Relaxed surfaces of NiMnP2O7 (C2)

Miller indices refer to the conventional cell with roughly a = 6.6 Å, b = 8.5 Å, c = 4.5 Å, beta = 102.7°. A slab's termination, or an adsorbate's site, needn't be the most stable one. Unless it was free, the lattice is the bulk crystal's, which may come from another functional.

A (110) slab (6 Mn, 6 Ni, 42 O and 12 P atoms), relaxed in r2SCAN+U with the first 22 atoms held:
66
Lattice="4.5067 0 0 -1.4263 10.5291 0 0 0 28.3474" pbc="T T F"
O 1.034 3.23 12.215
O 0.321 8.494 12.215
O 3.481 1.721 12.342
O 2.768 6.986 12.342
Mn 1.654 5.201 12.687
Mn 0.941 10.466 12.687
P 0.117 2.384 13.102
P -0.596 7.649 13.102
O 0.877 1.397 13.961
O 3.907 3.502 13.98
O 0.163 6.662 13.961
O 3.194 8.766 13.98
O 2.274 5.131 14.712
O 1.561 10.396 14.712
P 3.191 4.051 15.292
P 2.478 9.315 15.292
Ni 1.654 1.056 15.842
Ni 0.941 6.321 15.842
O 2.432 2.96 16.014
O 1.718 8.225 16.014
O -0.173 4.607 16.133
O -0.886 9.872 16.133
O 0.026 2.992 7.108
O -0.687 8.256 7.108
O 1.551 5.053 7.346
O 0.838 10.318 7.346
Mn 3.107 1.626 7.721
Mn 2.394 6.891 7.721
P 0.867 3.877 8.007
P 0.154 9.141 8.007
O 1.83 2.984 8.823
O 1.117 8.248 8.823
O -0.181 4.5 9.046
O -0.894 9.765 9.046
O 3.778 1.281 9.661
O 3.064 6.545 9.661
P 0.097 0.138 10.26
P -0.616 5.402 10.26
Ni 2.398 2.496 10.775
Ni 1.684 7.761 10.775
O 1.327 0.703 10.966
O 0.613 5.967 10.966
O 3.098 4.446 11.143
O 2.385 9.71 11.143
O 0.318 1.825 17.23
O -0.395 7.09 17.23
O 2.724 0.379 17.479
O 2.011 5.644 17.479
Mn 0.988 3.771 17.717
Mn 0.274 9.035 17.717
P 3.922 1.023 18.165
P 3.209 6.287 18.165
O -0.55 5.234 18.964
O -1.263 10.498 18.964
O 3.38 2.192 19.096
O 2.667 7.456 19.096
O 1.424 3.469 19.815
O 0.711 8.733 19.815
P 2.525 2.558 20.421
P 1.812 7.823 20.421
Ni 0.239 4.813 20.701
Ni -0.475 10.078 20.701
O 2.001 1.258 20.999
O 1.288 6.523 20.999
O 3.456 3.381 21.289
O 2.743 8.645 21.288

A (20-1) slab (8 Mn, 8 Ni, 56 O and 16 P atoms), relaxed in r2SCAN+U with the first 38 atoms held:
88
Lattice="8.3776 0 0 0 9.9118 0 0 0 25.8799" pbc="T T F"
O 2.784 0.081 11.003
O 6.973 5.037 11.003
O 5.735 2.878 11.391
P 5.668 4.4 11.426
O 1.546 7.834 11.391
P 1.479 9.356 11.426
Ni 4.195 1.506 11.49
Mn 7.363 1.506 11.49
Ni 0.006 6.462 11.49
Mn 3.174 6.462 11.49
O 5.735 0.134 11.589
P 1.479 3.568 11.554
O 1.546 5.09 11.589
P 5.668 8.524 11.554
O 2.784 2.932 11.977
O 6.973 7.887 11.977
O 0.268 2.991 12.293
O 4.457 7.947 12.293
O 5.31 4.737 12.94
O 1.121 9.693 12.94
O 4.457 1.528 13.587
O 0.268 6.484 13.587
O 6.973 1.587 13.903
O 2.784 6.543 13.903
P 5.668 0.95 14.326
O 1.546 4.384 14.291
P 1.479 5.906 14.326
O 5.735 9.34 14.291
Ni 0.006 3.012 14.39
Mn 3.174 3.012 14.39
Ni 4.195 7.968 14.39
Mn 7.363 7.968 14.39
P 1.479 0.118 14.454
O 1.546 1.64 14.489
P 5.668 5.074 14.454
O 5.735 6.596 14.489
O 6.973 4.438 14.877
O 2.784 9.394 14.877
O 5.201 1.464 7.244
O 0.329 3.796 7.847
O 4.433 8.565 7.85
Mn 3.454 0.461 8.054
O 1.501 1.534 8.185
O 2.818 3.705 8.246
O 5.705 6.411 8.281
O 6.97 8.626 8.269
O 1.46 8.634 8.415
P 1.48 3.061 8.488
O 5.676 3.631 8.525
P 5.642 7.958 8.507
P 5.588 2.061 8.575
Ni 8.265 0.184 8.664
Ni 4.216 4.986 8.685
Mn 7.263 4.951 8.667
P 1.501 7.294 9.045
O 6.949 1.585 9.163
O 2.778 6.552 9.179
O 0.236 6.566 9.368
O 4.414 1.622 9.512
O 1.135 3.115 10.071
O 5.314 8.034 10.095
O 4.474 5.016 10.687
O 0.266 9.892 10.668
O 4.455 4.538 15.211
O 0.285 9.414 15.193
O 5.323 1.403 15.809
O 1.125 6.397 15.785
O 0.225 2.896 16.368
O 4.424 7.864 16.511
O 2.76 2.933 16.717
O 6.967 7.878 16.701
P 5.689 7.136 16.835
Ni 4.075 4.335 17.216
Ni 0.027 9.445 17.194
Mn 3.074 9.479 17.213
P 1.399 2.457 17.305
O 1.487 0.887 17.354
P 5.669 1.458 17.392
P 1.452 6.472 17.373
O 5.648 5.796 17.465
O 7.007 0.814 17.634
O 2.78 5.804 17.611
O 1.515 8.019 17.599
O 5.689 2.984 17.695
Mn 7.642 4.057 17.826
O 4.518 0.721 18.033
O 0.244 5.865 18.029
O 1.011 3.054 18.636

A (31-1) slab (12 Mn, 12 Ni, 84 O and 24 P atoms), relaxed in r2SCAN+U with the first 56 atoms held:
132
Lattice="9.5128 0 0 -3.7833 12.4143 0 0 0 26.909" pbc="T T F"
O 8.442 1.915 11.218
Ni 4.816 4.999 11.201
O 6.55 8.122 11.218
Ni 2.924 11.206 11.201
O 3.543 1.662 11.311
O 1.652 7.87 11.311
O 5.644 3.117 11.387
O 3.752 9.324 11.387
O 1.042 4.545 11.472
O -0.85 10.753 11.472
O 5.834 0.615 11.613
O 3.942 6.822 11.613
O 6.699 5.629 11.764
O 4.808 11.836 11.764
Mn 7.606 3.711 11.972
Mn 5.714 9.918 11.972
P 9.073 0.829 12.094
O 1.07 0.917 12.141
P 7.182 7.036 12.094
O -0.822 7.124 12.141
P 1.017 4.566 13.064
P -0.875 10.773 13.064
Ni 2.681 1.594 13.24
Ni 0.789 7.801 13.24
O 4.415 4.717 13.257
O 2.524 10.924 13.257
O -0.483 4.464 13.35
O 1.617 5.919 13.426
O -2.375 10.672 13.35
O -0.274 12.126 13.426
O 8.419 1.14 13.511
O 6.528 7.348 13.511
O 1.807 3.417 13.652
O -0.085 9.625 13.652
O 4.564 2.224 13.803
O 2.673 8.431 13.803
Mn 5.471 0.306 14.011
Mn 3.579 6.513 14.011
P 5.047 3.631 14.133
P 3.155 9.839 14.133
O 6.556 3.719 14.181
O 4.665 9.926 14.181
P 8.395 1.161 15.103
P 6.503 7.368 15.103
O 2.28 1.312 15.296
Ni 8.167 4.396 15.279
O 0.388 7.519 15.296
Ni 6.275 10.603 15.279
O 6.894 1.059 15.389
O 5.003 7.267 15.389
O -0.518 2.514 15.466
O -2.41 8.721 15.466
O 4.393 3.942 15.55
O 2.501 10.15 15.55
O 9.185 0.012 15.691
O 7.293 6.219 15.691
O 5.781 0.437 7.295
O 3.169 8.984 7.274
O 4.945 2.875 7.359
O 3.655 6.477 7.4
Mn 3.043 11.053 7.478
O 5.184 11.202 7.451
Mn 4.154 4.624 7.939
P 5.813 1.779 7.981
P 3.889 7.866 7.985
O 7.212 2.285 8.272
O 5.348 8.075 8.303
P 5.273 11.497 8.929
O -1.684 6.706 9.128
O 0.203 0.484 9.195
O 1.063 5.51 9.22
O -0.703 11.707 9.227
Ni -0.678 2.258 9.275
O 5.755 5.21 9.283
Ni -2.653 8.735 9.265
O 5.061 1.567 9.423
O 3.088 7.787 9.427
O 3.785 11.531 9.399
O 1.223 2.972 9.531
P 7.213 5.407 9.5
O -0.688 9.18 9.522
Mn 0.376 7.372 9.799
O 6.1 10.479 9.767
O 8.092 4.279 9.875
Mn 2.077 0.895 10.007
P 1.665 4.369 9.994
O 3.202 4.422 10.011
P -0.151 10.563 10.026
O 1.335 10.484 10.181
P 5.045 1.735 10.979
P 3.154 7.972 10.989
Mn 1.694 3.219 15.901
O 0.51 5.032 15.921
O -1.39 11.271 15.977
O 4.48 0.239 16.064
O 2.575 6.417 16.094
Mn -0.498 9.305 16.095
P 2.952 0.254 16.197
P 1.049 6.456 16.179
Ni 6.026 0.864 17.188
P 4.473 3.859 17.169
O 7.71 3.963 17.234
Ni 4.132 7.16 17.203
P 2.465 10.056 17.159
O 5.754 10.141 17.151
O 2.975 3.758 17.498
O 0.967 9.962 17.486
O 2.61 0.807 17.613
O 5.272 2.666 17.572
P 8.543 2.771 17.585
O 5.008 5.214 17.633
O 0.609 6.933 17.597
O 3.243 8.868 17.617
O 3.009 11.406 17.688
O 7.855 1.516 17.989
O 0.451 2.965 17.963
Mn 6.99 5.983 17.972
O 5.857 7.727 18.032
O -1.617 9.113 18.101
P 6.346 9.202 18.25
Mn 5.017 11.538 18.524
O 0.796 0.208 19.226
P 2.277 0.478 19.183
Ni 1.936 3.593 19.206
O -0.998 5.968 19.244
P 0.401 6.558 19.184
Ni -0.152 9.766 19.205
O 1.463 5.511 19.518
O 5.852 9.798 19.541
O -0.601 11.725 19.554
O 2.595 1.84 19.812
O 0.532 7.934 19.809

A (010) slab (4 Mn, 4 Ni, 28 O and 8 P atoms), relaxed in r2SCAN+U with the first 20 atoms held:
44
Lattice="4.5067 0 0 -1.4263 6.378 0 0 0 30.0142" pbc="T T F"
O 3.174 1.619 11.591
O -0.093 4.759 11.591
O 1.54 3.189 12.444
P 2.256 1.813 12.801
P 0.824 4.565 12.801
O 1.114 0.807 12.868
O 1.966 5.571 12.868
O 3.016 1.899 14.107
O 0.064 4.479 14.107
Mn 0 0 14.497
Ni -0.713 3.189 15.518
O 0.62 1.57 15.779
O 2.46 4.808 15.779
O 2.253 0 16.632
P 1.537 1.376 16.99
P 1.543 5.002 16.99
O 2.68 2.382 17.057
O 0.401 3.996 17.057
O 0.778 1.29 18.295
O 2.303 5.088 18.295
O 0.671 1.754 7.337
O 2.409 4.624 7.337
Ni -0.713 3.189 7.419
O 2.253 0 8.089
P 1.518 1.35 8.527
P 1.562 5.028 8.527
O 2.698 2.312 8.77
O 0.382 4.066 8.77
O 0.761 1.214 9.838
O 2.32 5.164 9.838
Mn -0.713 3.189 10.326
Ni 0 0 11.267
Mn -0.713 3.189 18.672
Ni 0 0 19.636
O 3.126 1.833 20.104
O -0.045 4.545 20.104
O 1.064 0.854 21.123
O 2.017 5.524 21.123
P 2.255 1.789 21.352
P 0.825 4.589 21.352
O 1.54 3.189 21.623
O 3.007 1.448 22.626
O 0.074 4.93 22.626
Mn 0 0 22.658
